Relaxed crystal structures

LaBiOS2 (P4/nmm), relaxed in r2SCAN:
{"group": "P4/nmm", "origin": 2, "cell": {"a": 4.041, "c": 14.132}, "sites": [["La", "2c", 0.25, 0.25, 0.0884], ["Bi", "2c", 0.25, 0.25, 0.632], ["S", "2c", 0.25, 0.25, 0.3903], ["S", "2c", 0.25, 0.25, 0.8084], ["O", "2a", 0.75, 0.25, 0]]}

LaBiOSe2 (P4/nmm), relaxed in r2SCAN:
{"group": "P4/nmm", "origin": 2, "cell": {"a": 4.133, "c": 14.809}, "sites": [["La", "2c", 0.25, 0.25, 0.0819], ["Bi", "2c", 0.25, 0.25, 0.6345], ["Se", "2c", 0.25, 0.25, 0.3977], ["Se", "2c", 0.25, 0.25, 0.8123], ["O", "2a", 0.75, 0.25, 0]]}

LaBiHI2 (P-3m1), relaxed in r2SCAN:
{"group": "P-3m1", "cell": {"a": 4.262, "c": 21.429}, "sites": [["Bi", "2d", "1/3", "2/3", 0.0403], ["I", "2d", "1/3", "2/3", 0.7899], ["I", "2d", "1/3", "2/3", 0.5867], ["La", "2c", 0, 0, 0.3118], ["H", "2d", "1/3", "2/3", 0.3117]]}

LaBiHI2 (R-3m), relaxed in r2SCAN:
{"group": "R-3m", "cell": {"a": 4.263, "c": 64.613}, "sites": [["Bi", "6c", 0, 0, 0.68], ["I", "6c", 0, 0, 0.0705], ["I", "6c", 0, 0, 0.1379], ["La", "6c", 0, 0, 0.4376], ["H", "6c", 0, 0, 0.7709]]}

LaBiI2F (P-3m1), relaxed in r2SCAN:
{"group": "P-3m1", "cell": {"a": 4.303, "c": 21.422}, "sites": [["Bi", "2d", "1/3", "2/3", 0.04], ["I", "2d", "1/3", "2/3", 0.7928], ["I", "2d", "1/3", "2/3", 0.5846], ["La", "2c", 0, 0, 0.3114], ["F", "2d", "1/3", "2/3", 0.3113]]}

LaBiI2Cl (P-3m1), relaxed in r2SCAN:
{"group": "P-3m1", "cell": {"a": 4.788, "c": 20.367}, "sites": [["Bi", "2d", "1/3", "2/3", 0.0378], ["I", "2d", "1/3", "2/3", 0.7974], ["I", "2d", "1/3", "2/3", 0.5875], ["La", "2c", 0, 0, 0.3078], ["Cl", "2d", "1/3", "2/3", 0.3073]]}

LaBiI2F (P-3m1), relaxed in r2SCAN:
{"group": "P-3m1", "cell": {"a": 4.322, "c": 42.508}, "sites": [["Bi", "2d", "1/3", "2/3", 0.034], ["Bi", "2c", 0, 0, 0.074], ["I", "2d", "1/3", "2/3", 0.1594], ["La", "2c", 0, 0, 0.2118], ["F", "2d", "1/3", "2/3", 0.7883], ["I", "2d", "1/3", "2/3", 0.264], ["I", "2d", "1/3", "2/3", 0.6486], ["La", "2c", 0, 0, 0.4036], ["F", "2d", "1/3", "2/3", 0.4036], ["I", "2d", "1/3", "2/3", 0.5441]]}

LaBiI2F (P3m1), relaxed in r2SCAN:
{"group": "P3m1", "cell": {"a": 4.307, "c": 21.68}, "sites": [["Bi", "1b", "1/3", "2/3", 0.0398], ["Bi", "1c", "2/3", "1/3", 0.9608], ["I", "1c", "2/3", "1/3", 0.2076], ["La", "1a", 0, 0, 0.3106], ["F", "1b", "1/3", "2/3", 0.3105], ["I", "1c", "2/3", "1/3", 0.4134], ["I", "1b", "1/3", "2/3", 0.5854], ["La", "1c", "2/3", "1/3", 0.6882], ["F", "1a", 0, 0, 0.6883], ["I", "1b", "1/3", "2/3", 0.7912]]}
